Relaxed structures: amorphous Hf60Sr21Ti10Zr9 oxide

A learned potential made each cell by melting and quenching, and DFT then relaxed it at 0 K.

A cell of the glass, with its volume free (Hf21O63Sr7Ti4Zr3), relaxed in r2SCAN+rVV10:
98
Lattice="10.9859 0 0 0 10.9859 0 0 0 10.9859" pbc="T T T"
O 5.081 6.303 0.219
Sr 1.774 10.903 0.356
Ti 4.929 2.321 0.53
O 6.391 4.014 0.517
O 8.99 3.534 0.616
O 6.066 9.087 0.581
Sr 8.639 5.871 0.792
O 3.416 8.435 0.922
Hf 9.887 9.018 1.123
O 6.545 1.364 1.181
O 3.441 1.653 1.216
O 1.831 3.79 1.207
Sr 1.846 6.343 1.161
O 8.194 10.327 1.443
Hf 10.875 3.083 1.588
O 0.61 8.256 1.725
Hf 5.379 5.287 1.917
Hf 7.52 2.891 2.013
O 8.605 7.769 2.128
O 9.365 1.943 2.379
O 5.011 3.25 2.376
Zr 6.896 8.76 2.446
O 10.429 4.815 2.468
O 3.52 5.311 2.632
Ti 3.661 9.18 2.594
Hf 2.996 3.109 2.818
O 2.296 10.33 2.772
O 1.083 1.985 2.881
O 7.2 4.722 2.867
O 10.513 10.198 2.934
O 5.987 6.969 3
O 5.225 9.842 3.181
Hf 8.871 0.261 3.325
Hf 0.906 8.7 3.722
O 1.031 6.555 3.801
O 3.017 7.985 3.799
O 7.367 1.859 3.907
O 7.815 9.627 4.127
O 3.477 1.614 4.288
Hf 10.482 5.395 4.436
Hf 1.668 0.837 4.458
O 2.263 4.073 4.525
Hf 2.868 5.968 4.513
Zr 6.819 5.849 4.702
O 8.782 6.22 4.829
O 10.461 8.252 5.012
Sr 5.603 0.1 5.244
O 9.881 3.505 5.231
O 4.767 5.578 5.226
O 1.528 10.001 5.203
O 9.333 0.516 5.256
Ti 8.134 2.564 5.472
O 7.264 4.121 5.672
Hf 9.16 9.424 5.835
O 1.295 1.866 6.105
O 0.309 5.347 6.353
O 6.673 6.913 6.443
Sr 3.696 2.929 6.532
O 2.702 6.566 6.48
O 7.167 1.705 6.728
O 7.347 10.171 6.703
Hf 0.186 3.316 6.887
O 4.869 8.596 6.938
Hf 4.693 6.547 7.14
O 4.074 0.499 7.207
Sr 2.443 9.119 7.205
Sr 8.737 5.729 7.358
O 8.753 8.098 7.458
O 10.058 10.347 7.485
O 9.622 2.245 7.69
Hf 8.45 0.58 7.876
O 4.958 4.681 7.935
Hf 6.721 8.657 7.855
O 1.946 3.837 7.984
Hf 1.498 5.97 8.151
O 0.57 7.73 8.285
O 10.44 4.473 8.602
O 3.379 7.035 8.846
Ti 4.025 0.301 8.965
O 6.01 7.014 8.99
Zr 10.054 8.861 9.008
O 5.58 9.781 9.232
O 7.739 4.548 9.304
O 8.058 9.876 9.25
O 2.698 1.485 9.473
Hf 9.258 3.165 9.615
O 3.104 9.764 9.555
O 8.138 1.4 9.711
Hf 5.774 4.978 9.705
O 1.607 5.359 10.04
O 5.356 1.133 10.061
Hf 2.089 3.391 10.074
Hf 4.49 8.219 10.184
O 4.141 3.704 10.421
O 10.651 10.074 10.534
O 0.184 2.576 10.568
O 9.519 7.683 10.558
Hf 6.893 10.811 10.697

A cell of the glass, with its volume free (Hf22O64Sr8Ti3Zr3), relaxed in r2SCAN+rVV10:
100
Lattice="10.9689 0 0 0 10.9689 0 0 0 10.9689" pbc="T T T"
O 5.197 1.899 0.138
Sr 0.104 7.041 0.109
O 2.009 8.48 0.248
Hf 8.246 0.635 0.4
O 9.941 2 0.526
O 8.077 4.337 0.529
O 6.846 10.235 0.48
O 2.7 0.534 0.608
Hf 0.603 0.705 0.668
O 6.415 7.414 0.654
O 5.511 4.704 0.893
O 4.277 9.358 1.02
O 9.789 10.428 1.09
O 2.937 3.341 1.261
Hf 6.963 5.766 1.584
O 10.955 4.469 1.799
Hf 6.213 9.066 1.919
O 7.716 1.675 2.047
Zr 9.261 3.269 2.065
O 3.257 6.866 2.096
Hf 2.651 8.802 2.174
O 0.965 10.206 2.29
O 10.798 7.67 2.426
O 0.719 1.81 2.468
Sr 4.623 1.752 2.451
Zr 1.632 3.675 2.698
O 8.003 8.407 2.756
Hf 9.91 9.352 2.793
O 8.356 5.022 2.969
O 3.27 10.646 3.169
O 6.11 10.72 3.243
O 5.922 5.847 3.432
O 5.03 8.461 3.573
Hf 1.523 0.484 3.913
O 9.113 2.522 3.947
O 6.253 2.852 3.979
Hf 4.013 6.558 3.963
Hf 7.411 1.147 4.117
O 2.646 2.227 4.083
O 2.904 4.833 4.09
Sr 10.273 6.075 4.185
O 8.75 10.491 4.208
O 2.528 8.11 4.271
Hf 7.053 4.508 4.502
O 0.487 3.925 4.624
O 0.151 9.668 4.607
Hf 4.482 10.126 4.695
Sr 7.075 8.434 5.247
O 5.558 0.713 5.421
O 0.294 1.28 5.423
O 8.783 4.445 5.58
O 2.608 10.599 5.645
Hf 2.311 3.566 5.662
O 4.707 7.001 5.799
Hf 10.011 2.922 5.914
O 8.533 6.798 5.907
Hf 1.537 8.744 5.931
Hf 9.872 10.739 5.94
O 8.374 1.314 6.016
O 6.283 4.803 6.319
O 0.228 7.168 6.284
O 4.846 9.419 6.595
O 3.628 2.512 6.865
O 2.966 5.031 6.876
O 8.887 9.298 6.96
O 0.755 3.627 7.129
O 0.47 9.907 7.213
Hf 4.96 0.763 7.389
Ti 9.437 7.515 7.397
Hf 8.04 5.11 7.475
O 2.399 7.648 7.451
Ti 4.247 7.695 7.466
Hf 4.843 4.248 7.688
Hf 1.186 5.784 7.682
O 10.037 0.867 7.79
Sr 1.53 1.131 7.769
O 8.928 3.243 7.777
O 6.044 2.374 7.88
O 10.068 5.662 8.028
O 6.593 10.867 8.067
Hf 7.996 1.331 8.164
O 7.924 7.001 8.318
O 4.767 6.241 8.38
Ti 10.381 10.033 8.849
O 6.685 4.611 8.884
O 3.582 0.548 8.975
O 10.245 8.25 9.091
O 4.342 8.711 9.195
Sr 6.866 8.854 9.436
O 8.775 10.701 9.538
O 4.248 3.825 9.573
O 1.442 5.642 9.582
Sr 10.425 3.663 9.709
O 0.859 10.487 9.874
O 7.773 2.089 10.026
O 1.261 2.148 10.104
Hf 3.183 9.872 10.316
Zr 3.264 2.279 10.502
Hf 6.305 3.457 10.46
Sr 3.833 6.25 10.699

A cell of the glass, with its volume free (Hf21O63Sr7Ti4Zr3), relaxed in r2SCAN+rVV10:
98
Lattice="11.0134 0 0 0 11.0134 0 0 0 11.0134" pbc="T T T"
O 2.321 0.272 0.068
O 6.778 3.068 0.292
Hf 3.911 9.858 0.403
O 10.035 4.907 0.819
Zr 6.616 7.674 0.756
O 1.032 2.881 0.977
O 4.164 4.72 1.063
O 2.366 8.867 1.236
Ti 2.354 1.727 1.306
O 4.617 0.518 1.37
O 8.843 7.785 1.402
Hf 5.146 2.884 1.497
Sr 8.706 1.621 1.556
O 5.302 8.948 1.723
O 0.045 9.704 1.943
O 6.935 6.272 2.172
Hf 8.854 5.527 2.25
Sr 1.224 5.131 2.443
O 1.602 0.62 2.602
O 3.377 2.603 2.61
Sr 4.569 6.423 2.608
O 7.692 10.325 2.645
Hf 9.306 9.231 2.693
O 6.393 1.691 2.803
O 8.368 3.737 2.94
Hf 5.706 10.744 2.913
Zr 1.765 9.411 3.102
O 5.387 4.015 3.34
O 3.724 9.927 3.516
O 10.189 5.982 3.601
O 1.34 7.636 3.845
O 10.096 1.246 4.181
Hf 6.997 3.14 4.263
O 1.544 3.458 4.338
O 3.394 5.54 4.339
Hf 1.108 1.505 4.364
Hf 3.662 3.441 4.51
O 9.553 8.59 4.479
O 5.622 10.88 4.932
O 1.424 10.38 4.962
O 3.059 1.47 5.124
Hf 10.903 7.112 5.245
O 7.712 1.578 5.418
Hf 3.583 10.528 5.494
O 5.33 2.651 5.565
Ti 9.528 1.689 5.926
O 9.912 3.522 5.863
O 7.247 4.334 5.9
O 3.85 8.449 6.038
Hf 3.472 6.433 6.19
O 1.415 6.194 6.322
O 0.56 1.462 6.379
O 9.316 6.434 6.43
Ti 6.113 0.96 6.518
O 3.575 4.244 6.541
Sr 8.21 8.816 6.516
O 11.007 8.505 6.79
O 9.599 0.021 6.941
Sr 1.146 3.782 6.896
O 5.482 6.123 6.879
Hf 0.546 10.387 6.891
Hf 5.554 4.068 7.115
Hf 8.911 4.665 7.143
O 4.585 0.167 7.173
O 2.471 10.217 7.346
O 7.065 10.813 7.466
O 8.863 2.314 7.902
O 6.029 2.307 8.088
O 3.448 7.006 8.238
Zr 3.901 8.979 8.198
O 6.003 8.47 8.301
O 7.279 4.704 8.517
O 10.423 4.771 8.606
Sr 1.043 6.884 8.706
O 8.662 9.519 8.763
Sr 3.045 1.192 8.882
Hf 5.916 6.48 8.925
Hf 9.47 0.531 9.015
O 0.425 10.898 8.965
O 4.761 4.709 9.052
O 1.774 3.282 9.243
Ti 6.71 10.169 9.234
Hf 7.492 2.804 9.462
O 4.882 10.351 9.683
O 7.528 0.766 9.828
O 2.605 9.124 9.776
O 7.668 6.977 10.026
O 9.577 2.386 10.295
Hf 0.055 3.906 10.347
Hf 3.255 4.386 10.335
O 10.991 8.113 10.339
Hf 9.073 8.5 10.384
O 1.557 5.391 10.75
O 5.064 7.12 10.664
O 7.227 9.426 10.893
Hf 0.837 9.831 10.881
O 9.812 10.466 10.906
O 3.734 2.499 10.964

A cell of the glass, with its volume free (Hf21O64Sr8Ti3Zr4), relaxed in r2SCAN+rVV10:
100
Lattice="11.0065 0 0 0 11.0065 0 0 0 11.0065" pbc="T T T"
Hf 9.084 9.735 0.137
O 7.598 0.169 0.281
O 9.869 7.708 0.32
Hf 1.676 3.024 0.427
O 1.931 6.689 0.564
Hf 6.271 7.241 0.693
O 3.507 3.921 0.818
O 1.069 9.371 0.781
O 5.043 1.107 0.971
O 8.87 2.585 1.138
O 1.593 1.086 1.225
O 6.025 3.598 1.189
O 4.618 6.208 1.25
Ti 9.921 4.045 1.457
O 5.487 9.206 1.486
O 0.737 3.978 1.979
O 9.521 9.623 2.015
Sr 2.977 7.993 2.309
Zr 0.174 10.736 2.303
Sr 7.169 1.856 2.487
Zr 4.788 4.543 2.54
O 7.069 6.8 2.475
Sr 10.068 7.326 2.669
O 9.202 4.995 2.821
Sr 3.355 1.054 2.871
O 1.892 10.146 3.242
O 10.86 1.413 3.309
Ti 5.993 9.649 3.291
O 7.542 10.491 3.502
O 3.618 3.296 3.633
O 6.413 4.058 3.744
O 3.907 6.105 3.691
O 1.07 7.329 4.005
Hf 7.641 5.663 4.165
O 4.957 10.866 4.153
Sr 1.542 4.601 4.335
O 10.464 9.899 4.293
O 5.945 8.497 4.639
O 8.669 7.577 4.693
Hf 1.405 9.053 4.955
Hf 8.58 9.538 5.013
Ti 10.761 1.107 5.1
O 3.42 8.744 5.063
Zr 4.524 6.908 5.421
O 8.899 4.813 5.532
O 9.025 1.204 5.645
O 0.04 2.796 5.627
Sr 4.993 3.282 5.68
O 6.226 5.877 5.658
Hf 4.943 9.963 6.12
O 0.93 10.95 6.072
O 3.49 5.386 6.302
O 7.026 10.082 6.457
Zr 9.168 3.131 6.575
O 5.01 0.971 6.749
Sr 10.053 6.698 6.704
O 0.939 8.335 6.776
O 9.48 9.482 6.813
O 7.116 2.87 6.971
O 4.853 8.074 7.196
O 3.021 2.839 7.259
O 0.683 4.716 7.388
O 3.394 10.179 7.486
Hf 0.284 9.9 7.771
Hf 2.577 4.695 7.918
Hf 6.656 1.243 8.087
Sr 6.555 5.288 8.093
O 7.985 7.396 8.082
Hf 3.273 1.121 8.167
Hf 7.904 9.368 8.223
O 8.936 5.024 8.399
O 9.776 2.631 8.464
O 8.391 0.367 8.737
O 1.287 0.497 8.665
O 2.777 6.666 8.825
Hf 3.672 8.539 8.784
O 6.05 10.084 8.861
O 10.812 6.549 9.126
Hf 10.697 4.382 9.198
O 1.603 9.072 9.24
O 5.009 1.257 9.292
O 4.453 4.405 9.329
O 9.898 9.179 9.257
O 7.056 2.499 9.748
Hf 8.796 6.688 9.842
O 1.764 4.47 9.89
O 2.821 1.824 10.133
Hf 9.022 1.763 10.245
O 4.716 7.558 10.221
O 3.631 10.123 10.333
Hf 0.697 7.734 10.441
O 7.091 5.902 10.505
O 7.496 8.544 10.503
Hf 1.746 10.913 10.545
O 10.854 2.869 10.649
Hf 3.487 5.798 10.606
Hf 5.057 2.824 10.681
Hf 5.633 10.554 10.844
O 10.38 0.287 10.969
O 9.768 5.125 10.992

A cell of the glass, with its volume free (Hf21O63Sr7Ti4Zr3), relaxed in r2SCAN+rVV10:
98
Lattice="11.0198 0 0 0 11.0198 0 0 0 11.0198" pbc="T T T"
O 4.269 8.96 0.223
Hf 8.609 6.653 0.257
Hf 8.33 1.59 0.426
Hf 5.956 4.561 0.429
O 5.314 6.481 0.44
O 6.563 2.56 0.727
Sr 0.685 1.451 0.825
O 1.35 8.275 0.789
O 10.402 6.045 0.905
O 2.734 0.002 1.162
O 1.923 3.382 1.219
O 9.322 0.001 1.253
O 7.75 5.21 1.271
Hf 10.324 9.254 1.305
O 8.681 8.117 1.761
Sr 3.324 7.145 1.891
Sr 6.578 9.319 1.87
O 5.75 0.54 2.529
O 8.4 2.282 2.454
Hf 6.399 2.376 2.79
O 5.492 4.265 2.773
Sr 9.852 4.414 2.766
Hf 3.743 0.021 2.882
Hf 2.469 3.518 3.078
O 2.165 5.485 3.205
O 4.527 9.195 3.17
O 10.886 9.673 3.184
O 3.818 2.024 3.584
O 0.779 2.627 3.56
Sr 9.734 0.703 3.847
O 7.774 10.091 3.848
O 6.395 7.385 3.854
O 2.201 10.661 4.058
Hf 6.219 5.482 4.259
O 0.204 7.427 4.31
O 8.116 4.912 4.361
O 2.631 7.954 4.352
Sr 8.79 7.94 4.537
Ti 1.194 9.172 4.476
O 6.844 2.143 4.791
Ti 1.49 6.242 4.769
Hf 4.689 8.214 4.913
O 0.179 5.026 5.093
O 4.486 6.194 5.107
Hf 6.836 0.069 5.219
O 9.716 2.732 5.178
O 4.704 0.153 5.314
O 2.662 3.754 5.314
Hf 3.601 1.847 5.732
Hf 0.566 3.184 5.68
Hf 8.081 3.514 5.941
O 8.632 0.304 6.052
O 6.185 9.21 6.111
O 1.658 1.446 6.16
O 6.408 4.859 6.31
O 0.793 9.266 6.258
O 2.285 6.351 6.576
O 3.7 8.961 6.603
O 4.751 3.029 6.74
Hf 4.088 4.982 6.874
O 7.773 7.345 6.917
O 8.957 4.843 7.211
Ti 4.765 10.397 7.251
O 6.396 0.381 7.389
Hf 2.04 8.141 7.461
O 3.603 0.728 7.714
O 0.201 2.926 7.664
O 8.215 2.627 7.871
Ti 7.119 8.671 7.894
Hf 8.41 0.664 8.024
Hf 1.351 1.084 8.139
Hf 7.295 5.731 8.143
O 5.118 6.358 8.055
O 8.632 9.565 8.316
O 10.435 0.438 8.395
O 3.183 4.297 8.451
O 0.397 7.65 8.596
O 5.406 9.299 8.662
O 1.685 10.088 8.715
Hf 9.871 3.902 8.876
Sr 5.439 2.264 9.05
Zr 10.594 9.461 9.049
O 2.902 7.959 9.307
O 6.551 4.456 9.545
O 8.969 5.633 9.547
O 7.068 7.481 9.48
O 0.533 4.719 9.649
O 1.868 1.985 9.785
Zr 4.864 7.564 9.797
O 7.536 0.689 9.889
Hf 2.469 3.961 10.281
Zr 0.663 6.583 10.456
O 9.884 8.231 10.52
O 9.676 2.693 10.556
Hf 2.414 9.601 10.719
O 0.336 10.315 10.791
O 4.308 3.582 10.923
O 2.431 5.882 11.007

A cell of the glass, with its volume free (Hf22O64Sr8Ti3Zr3), relaxed in r2SCAN+rVV10:
100
Lattice="11.0754 0 0 0 11.0754 0 0 0 11.0754" pbc="T T T"
Zr 0.622 2.115 0.102
O 7.556 1.623 0.157
O 1.677 8.979 0.4
O 10.032 3.319 0.467
Hf 3.574 3.831 0.525
Hf 3.017 7.288 0.472
O 7.208 9.959 0.769
O 1.475 4.101 0.954
O 9.919 0.77 1.053
O 7.41 6.609 1.328
O 4.422 8.351 1.32
Hf 11 8.192 1.436
O 10.648 6.026 1.472
Sr 5.488 0.538 1.612
O 1.467 1.238 1.732
Hf 8.656 2.348 1.743
O 3.487 5.509 1.721
O 7.973 4.274 1.86
O 4.087 2.615 2.097
O 1.674 7.254 2.07
Hf 1.521 5.297 2.637
O 9.304 7.909 2.596
Hf 8.948 5.949 2.723
Sr 6.461 8.335 2.765
Hf 10.908 0.406 2.853
O 0.328 9.536 2.915
O 7.104 1.879 2.975
Ti 2.724 1.711 3.193
O 10.084 2.458 3.188
O 3.589 0.047 3.284
O 1.909 3.481 3.508
Sr 2.671 8.881 3.463
Sr 5.908 3.931 3.565
O 9.124 0.059 3.686
O 10.88 5.253 3.877
O 6.155 10.593 4.006
O 1.143 1.132 4.213
O 7.814 6.224 4.317
O 2.213 6.332 4.538
Hf 0.227 3.042 4.661
O 5.391 7.105 4.714
Sr 9.397 8.979 4.734
Hf 7.57 0.842 4.761
O 3.791 1.914 4.951
O 4.444 4.478 5.329
Hf 4.496 11.062 5.254
O 7.606 2.773 5.539
O 3.685 9.261 5.628
Hf 0.519 5.994 5.757
Hf 3.918 6.342 5.777
O 1.629 4.038 6.002
Ti 6.938 6.787 5.981
O 10.661 7.608 6.046
O 10.21 4.367 6.088
O 8.598 10.79 6.221
O 11.019 1.963 6.277
O 6.149 0.491 6.352
O 7.539 8.414 6.41
Hf 3.427 3.161 6.501
Hf 8.413 3.83 6.997
O 8.115 5.812 6.989
O 2.579 7.415 7.062
O 3.606 0.208 7.163
O 5.529 6.274 7.189
Hf 7.138 10.173 7.52
O 3.405 5.016 7.613
Sr 10.3 0.366 7.694
Hf 0.392 3.449 7.679
Hf 3.414 9.275 7.739
O 2.102 2.303 7.857
O 0.505 5.627 7.884
O 5.349 9.328 8.049
O 4.719 2.787 8.216
O 9.603 2.894 8.269
Sr 9.562 7.465 8.294
O 0.436 9.142 8.504
O 7.024 3.867 8.59
Hf 5.196 4.919 8.744
Hf 2.266 6.303 8.738
O 7.777 0.663 8.833
Hf 3.395 1.198 9.005
O 8.105 9.304 9.162
O 2.661 10.426 9.353
O 3.396 7.873 9.514
Hf 6.518 2.074 9.554
O 0.739 3.63 9.662
O 0.271 0.57 9.891
O 6.172 6.264 9.883
Ti 0.931 9.878 10.014
O 5.109 0.789 10.051
O 3.562 5.336 10.119
O 9.065 5.682 10.096
Sr 5.857 8.568 10.282
O 1.134 6.579 10.439
O 2.733 2.231 10.629
Zr 10.861 5.043 10.724
Zr 8.575 10.67 10.729
O 5.656 3.774 10.807
Hf 7.362 5.223 11.037
O 10.213 9.318 11.021
